Relaxed surfaces of Cr2SnF8 (P2/c)

Miller indices refer to the conventional cell with roughly a = 5.4 Å, b = 5.0 Å, c = 12.3 Å, beta = 100.5°. A slab's termination, or an adsorbate's site, needn't be the most stable one. Unless it was free, the lattice is the bulk crystal's, which may come from another functional.

A (001) slab (8 Cr, 32 F and 4 Sn atoms), relaxed in r2SCAN with the first 10 atoms held:
44
Lattice="7.1942 0 0 0.5552 7.1727 0 0 0 26.3694" pbc="T T F"
F 3.234 0.604 11.934
F 4.516 3.255 11.9
F 7.108 4.191 11.934
F 1.196 6.842 11.9
Sn 1.628 1.279 13.185
Sn 5.502 4.865 13.185
F 6.051 3.212 14.436
F 2.732 6.799 14.436
F 3.309 2.138 14.469
F 7.184 5.725 14.469
Sn 5.79 5.117 7.589
F 0.368 3.363 8.305
F 3.792 4.008 8.299
F 4.485 6.567 8.406
F 7.051 6.834 8.356
F 1.797 0.385 9.597
F 4.204 1.754 9.649
F 5.749 4.237 9.722
F 1.045 5.275 9.849
Cr 0.341 3.563 10.139
Cr 3.925 3.584 10.13
Cr 0.572 7.078 10.135
Cr 3.589 0.018 10.165
F 6.895 1.785 10.439
F 2.134 3.051 10.56
F 3.631 5.409 10.666
F 5.948 6.744 10.732
F 6.914 0.979 15.637
F 1.23 3.186 15.703
F 3.697 4.498 15.811
F 5.146 6.826 15.934
Cr 3.027 2.753 16.24
Cr 6.608 2.812 16.205
Cr 3.324 6.324 16.231
Cr 6.997 6.364 16.234
F 1.563 5.753 16.518
F 2.234 0.984 16.647
F 4.83 2.333 16.721
F 6.381 4.627 16.773
F 7.205 2.423 17.963
F 7.297 7.058 18.014
F 2.614 2.917 18.07
F 3.518 6.284 18.066
Sn 1.355 1.011 18.781

A (11-2) slab (16 Cr, 64 F and 8 Sn atoms), relaxed in r2SCAN:
88
Lattice="7.1942 0 0 -1.1371 13.3261 0 0 0 26.9252" pbc="T T F"
F -0.334 7.07 7.126
F 0.944 2.508 7.4
F 0.186 9.853 7.537
F -0.249 13.097 7.581
F 5.712 1.505 8.003
F 4.986 8.717 7.987
F 2.645 12.996 8.08
F 2.752 10.043 8.296
F 3.769 3.277 8.41
F 3.715 6.434 8.52
Cr -0.392 8.265 8.473
Cr 0.372 1.325 8.603
Cr 3.927 1.465 8.646
Sn 5.426 5.045 8.648
Cr 3.268 8.299 8.602
Sn 0.959 11.577 8.696
F 1.456 7.853 8.997
F 2.162 1.227 9.339
F 6.179 6.853 9.614
F 5.748 13.298 9.879
F 0.017 2.73 9.972
F -0.541 9.481 10.031
F 4.489 1.701 10.429
F 3.759 8.459 10.379
F 4.74 4.471 10.669
F 4.19 11.159 10.834
F 1.763 10.023 11.239
F 2.386 3.328 11.255
F 0.288 4.88 11.636
F -0.372 11.538 11.713
Cr 0.569 3.017 11.789
Cr 4.181 3.05 11.815
Cr -0.026 9.671 11.837
Cr 3.559 9.715 11.847
Sn 5.24 12.978 11.872
F 0.858 1.167 12.015
Sn 1.952 6.386 11.969
F 0.348 7.806 11.999
F 5.964 2.739 12.384
F 5.365 9.349 12.43
F 3.619 1.608 12.95
F 2.933 8.26 12.869
F 3.894 4.275 13.264
F 3.324 10.949 13.279
F 0.524 9.921 13.646
F 1.091 3.269 13.662
F 1.366 5.936 13.976
F 0.915 12.61 14.057
F 6.215 4.805 14.541
F 5.677 11.521 14.495
F 4.127 6.377 14.911
F 3.5 13.064 14.927
Sn 3.033 1.158 14.956
Cr 0.804 4.494 15.11
Cr 4.416 4.527 15.136
Sn 5.802 7.892 15.054
Cr 0.289 11.155 15.079
Cr 3.874 11.199 15.089
F 4.22 9.332 15.213
F 4.697 2.664 15.289
F 2.599 4.216 15.67
F 2.085 10.847 15.687
F -0.342 9.711 16.091
F 0.245 3.073 16.256
F 0.496 5.843 16.497
F 0.089 12.411 16.546
F 4.389 11.389 16.894
F 4.968 4.814 16.953
F 5.294 7.572 17.046
F 6.001 0.691 17.311
F 2.823 6.317 17.587
F 2.392 13.017 17.928
Sn 2.889 9.293 18.229
Sn 6.753 2.499 18.277
Cr 1.058 6.079 18.279
Cr 4.613 6.219 18.323
Cr 0.58 12.571 18.324
F 1.27 1.11 18.406
F 1.216 4.267 18.516
Cr 4.24 12.605 18.452
F 1.096 10.827 18.629
F 1.202 7.874 18.845
F 6.467 6.039 18.923
F 6.056 12.153 18.938
F 4.097 7.773 19.344
F 3.662 11.017 19.389
F 4.041 5.036 19.525
F 5.319 0.474 19.799

A (110) slab (12 Cr, 48 F and 6 Sn atoms), relaxed in r2SCAN:
66
Lattice="7.1942 0 0 -1.6923 12.1905 0 0 0 25.1505" pbc="T T F"
F 7.066 0.823 7.242
Sn 0.755 3.301 7.312
F 5.499 6.997 7.288
F 2.545 1.797 7.681
F 6.473 4.703 8.223
F 2.075 4.661 8.482
F 0.739 6.957 8.524
F 4.95 1.201 8.784
F 3.069 8.191 8.834
Cr 6.083 6.452 8.879
Cr 6.799 0.615 9.031
Cr 2.495 6.448 8.982
F 0.221 2.432 9.149
F 4.538 10.965 9.073
Cr 3.112 0.859 9.167
F 1.418 0.043 9.339
F 4.27 5.865 9.344
F 5.76 8.21 9.685
F 2.891 2.29 10.239
Sn 4.245 9.392 10.519
F -0.614 5.77 10.71
F 2.067 11.983 10.659
F 2.169 6.603 10.812
F 6.541 0.793 10.966
Sn 4.849 3.285 11.093
F -1.379 10.59 11.607
F 3.174 4.378 11.912
F 4.536 6.681 12.203
F 1.805 0.613 12.301
F -0.251 7.878 12.342
F 4.224 1.797 12.51
Cr 0 0 12.575
Cr 3.597 0 12.575
Cr -0.846 6.095 12.575
Cr 2.751 6.095 12.575
F 1.278 10.393 12.64
F 5.753 4.313 12.808
F 3.697 11.577 12.85
F 0.966 5.509 12.947
F 2.328 7.813 13.239
F 6.881 1.6 13.543
Sn 0.653 8.906 14.057
F -1.039 11.397 14.184
F 3.333 5.588 14.338
F 6.116 6.42 14.44
F 3.435 0.207 14.491
Sn 1.257 2.798 14.631
F 2.611 9.9 14.911
F -0.258 3.98 15.466
F 1.232 6.326 15.807
F 4.084 12.147 15.811
F 5.281 9.758 16.002
Cr 2.39 11.331 15.983
F 0.964 1.225 16.077
Cr -1.297 11.575 16.119
Cr 3.007 5.742 16.169
F 2.432 3.999 16.317
Cr -0.581 5.739 16.272
F 0.551 10.989 16.367
F 4.763 5.234 16.627
F 3.427 7.53 16.669
F -0.971 7.488 16.928
F 2.957 10.393 17.469
Sn 4.747 8.889 17.839
F 0.003 5.193 17.863
F -1.564 11.367 17.908

A (21-2) slab (20 Cr, 80 F and 10 Sn atoms), relaxed in r2SCAN with the first 44 atoms held:
110
Lattice="11.1085 0 0 1.4134 12.3693 0 0 0 26.7399" pbc="T T F"
F 9.722 6.549 11.251
F 6.975 7.861 11.549
F 8.442 10.435 11.457
F 5.676 11.719 11.68
F 1.894 10.557 11.862
F 10.684 11.819 11.933
Cr 0 0 12.021
Cr 6.261 6.185 12.021
F 1.838 0.55 12.108
F 10.628 1.812 12.179
F 6.846 0.65 12.361
F 5.547 4.509 12.492
F 4.08 1.934 12.584
F 2.8 5.82 12.79
F 10.204 4.603 13.086
F 7.83 5.842 13.102
Sn 7.389 9.506 13.078
Cr 3.404 0.246 13.156
Sn 0.834 3.355 13.233
Cr 9.665 6.43 13.156
F 11.5 7.019 13.209
F 9.126 8.258 13.225
F 5.422 7.041 13.521
F 4.142 10.927 13.727
F 2.675 8.352 13.819
F 12.485 12.21 13.95
F 8.703 11.048 14.132
F 6.384 12.311 14.203
Cr 6.809 0.491 14.291
Cr 1.961 6.676 14.291
F 8.647 1.041 14.378
F 6.329 2.304 14.449
F 2.546 1.142 14.631
F 1.248 5 14.762
F 10.889 2.425 14.854
F 9.609 6.311 15.06
Sn 3.089 9.997 15.348
Cr 10.213 0.737 15.426
F 5.905 5.094 15.356
F 3.531 6.333 15.372
Cr 5.366 6.922 15.426
Sn 7.643 3.846 15.503
F 7.201 7.51 15.479
F 4.827 8.749 15.495
F 10.534 10.274 7.014
F 1.721 11.784 7.243
F 8.92 0.56 7.662
F 3.588 9.759 7.789
Cr 11.2 11.373 8.2
F 4.455 12.126 8.171
F 7.918 3.553 8.396
F 5.594 4.798 8.402
F 6.739 7.153 8.397
F 9.129 5.949 8.508
Cr 7.271 5.354 8.641
Cr 2.842 11.207 8.659
Sn 9.67 2.394 8.796
Sn 4.884 8.24 8.986
F 3.028 6.278 9.055
F 1.307 10.036 9.098
F 11.292 7.506 9.341
F 6.082 10.069 9.365
F 9.871 11.079 9.511
Cr 10.597 5.819 9.737
F 6.027 0.015 9.821
Cr 5.541 11.86 9.818
F 0.111 0.028 9.851
F 3.689 1.291 10.065
F 8.43 1.397 10.212
F 9.967 4.075 10.18
F 3.862 10.932 10.203
F 7.181 5.363 10.499
F 3.415 4.147 10.746
F 1.067 5.414 10.744
Cr 2.885 5.985 10.853
F 4.737 6.574 10.943
Cr 9.065 12.119 10.893
Sn 5.106 2.87 10.988
F 2.38 7.861 11.009
Sn 11.67 8.926 11.147
F 1.025 7.613 15.68
F 9.522 8.897 15.933
F 10.953 11.396 15.997
F 4.578 11.418 16.139
F 6.578 0.267 16.198
F 4.385 1.782 16.172
F 0.828 0.373 16.452
Cr 2.746 0.832 16.563
Cr 8.808 7.216 16.611
F 9.385 1.578 16.778
F 8.041 5.553 17.042
F 6.706 2.83 17.095
F 2.231 2.522 17.289
F 5.04 6.786 17.329
Sn 3.81 4.036 17.406
Sn 9.591 10.428 17.431
F 2.117 6.014 17.463
F 2.829 8.45 17.485
Cr 5.611 1.317 17.636
F 10.445 6.824 17.593
Cr 1.065 7.611 17.608
F 11.379 9.308 17.875
F 8.236 8.283 17.972
F 3.905 0.379 18.061
Cr 3.515 7.014 18.612
F 4.76 2.652 18.702
F 6.637 0.582 18.868
F 3.809 5.276 19.254
F 1.751 7.398 19.397
F 4.477 7.96 19.709

A (11-2) slab (16 Cr, 64 F and 8 Sn atoms), relaxed in r2SCAN:
88
Lattice="7.1942 0 0 -1.1371 13.3261 0 0 0 27.663" pbc="T T F"
F 5.966 6.411 7.151
F 4.341 0.962 7.783
F 3.492 8.427 7.961
F 3.133 11.579 7.995
F 1.209 7.044 8.228
F 1.851 0.081 8.394
F 6.082 11.504 8.457
F 6.133 8.648 8.658
F 6.985 1.78 8.847
Cr 6.543 6.788 8.789
Cr 2.951 6.918 8.934
Sn 1.315 3.451 9.007
Cr 2.588 13.122 8.985
Cr -1.066 13.285 9.037
F -0.236 4.873 9.137
Sn 4.485 10.081 9.123
F 4.733 6.523 9.478
F 2.486 5.285 9.707
F 4.378 12.997 9.738
F 3.36 1.219 10.34
F 1.842 11.813 10.26
F 2.663 7.977 10.425
F -0.068 7.059 10.68
F 0.623 0.176 10.818
F 0.867 2.936 11.047
F 0.297 9.709 11.213
F 5.713 1.809 11.633
F 5.062 8.518 11.598
F 3.603 3.367 12.005
F 2.948 10.038 12.089
Cr 0.3 1.516 12.218
Cr 3.89 1.507 12.157
Cr -0.311 8.204 12.162
Cr 3.292 8.179 12.242
Sn 5.275 4.901 12.28
F 3.646 6.307 12.344
Sn 1.362 11.478 12.256
F 3.05 12.986 12.384
F 2.092 1.221 12.763
F 1.488 7.868 12.814
F 6.256 6.737 13.181
F 6.929 0.092 13.353
F 0.019 2.766 13.633
F -0.571 9.425 13.644
F 4.411 1.761 14.03
F 3.864 8.427 14.019
F 4.695 4.435 14.31
F 4.23 11.115 14.482
F 1.805 9.984 14.849
F 2.338 3.306 14.9
F 0.242 4.866 15.279
F -0.353 11.545 15.319
Cr 4.129 3.01 15.445
Sn 1.93 6.375 15.407
Cr 0.001 9.673 15.421
Sn 5.212 12.951 15.383
Cr 0.54 3.019 15.506
Cr 3.604 9.649 15.501
F 0.345 7.815 15.574
F 0.826 1.16 15.658
F 5.911 2.718 16.031
F 5.424 9.335 16.065
F 2.996 8.144 16.45
F 3.562 1.591 16.616
F 3.806 4.35 16.845
F 3.361 10.793 16.983
F 0.63 9.875 17.238
F 1.07 3.307 17.323
F 1.451 6.039 17.403
F 6.109 4.855 17.925
F 0.807 12.567 17.956
F 5.754 11.329 18.185
Sn 6.002 7.771 18.54
F 3.529 12.98 18.526
Cr 4.359 4.567 18.626
Sn 3.114 1.076 18.656
Cr 0.705 4.73 18.678
Cr 0.342 10.934 18.729
F 4.639 2.747 18.816
Cr 3.944 11.064 18.874
F 4.354 9.204 19.005
F 4.405 6.349 19.206
F 2.579 4.446 19.27
F 2.084 10.808 19.435
F 0.159 6.274 19.668
F -0.199 9.426 19.702
F 0.089 3.565 19.88
F 4.521 11.442 20.513

A (11-1) slab (12 Cr, 48 F and 6 Sn atoms), relaxed in r2SCAN with the first 27 atoms held:
66
Lattice="7.1942 0 0 2.1824 12.257 0 0 0 25.6359" pbc="T T F"
F 5.68 1.037 10.89
F 6.338 11.025 11.003
F 2.767 7.238 11.324
Cr 0.278 0.591 11.373
Cr 3.875 0.591 11.373
F 7.165 6.201 11.421
F 3.594 2.415 11.742
F 2.07 0.145 11.855
F 9.08 11.169 12.068
Sn 5.275 3.823 12.378
F 7.544 8.674 12.528
F 5.1 7.501 12.629
F 3.67 5.169 12.837
F 7.186 1.447 13.076
Cr 3.306 7.015 13.141
Cr 6.903 7.015 13.141
F 4.438 0.326 13.206
F 2.943 8.862 13.445
F 1.512 6.529 13.653
F 6.262 5.356 13.754
Sn 8.531 10.207 13.905
F 4.727 2.862 14.215
F 2.36 1.628 14.427
F 3.018 11.616 14.541
Cr 0.555 1.182 14.91
Cr 4.152 1.182 14.91
F 6.641 7.829 14.861
F 8.876 11.83 6.157
F 4.104 1.335 6.925
F 1.726 0.305 7.368
F 6.061 6.51 7.834
Cr 9.248 12.25 7.819
Cr 5.718 12.242 7.91
F 6.812 1.777 8.197
F 7.493 11.71 8.357
F 5.091 10.525 8.556
Sn 1.3 3.195 8.753
F 1.29 6.782 9.013
F 3.635 8.085 8.955
F 6.966 4.502 9.342
F 3.28 0.873 9.543
Cr 6.633 6.414 9.513
Cr 3.042 6.48 9.644
F 2.696 11.993 9.677
F 6.33 8.281 9.866
F 2.548 4.707 9.984
F 4.823 5.997 10.119
Sn 4.754 9.566 10.409
F 0.873 2.258 10.618
F 3.831 6.919 14.984
F 5.957 0.728 15.374
F 7.487 3.032 15.427
F 5.749 11.665 15.414
Sn 1.746 4.611 15.726
F 1.709 8.169 16.171
F 7.452 5.839 16.436
F 1.205 0.656 16.621
F 3.822 1.708 16.623
F 3.856 9.566 16.591
Cr 3.485 7.7 16.659
Cr 7.071 7.786 16.797
F 6.612 9.611 16.943
F 2.888 6.051 17.238
F 5.227 7.345 17.264
Sn 4.989 11.358 17.296
F 7.67 7.664 18.471
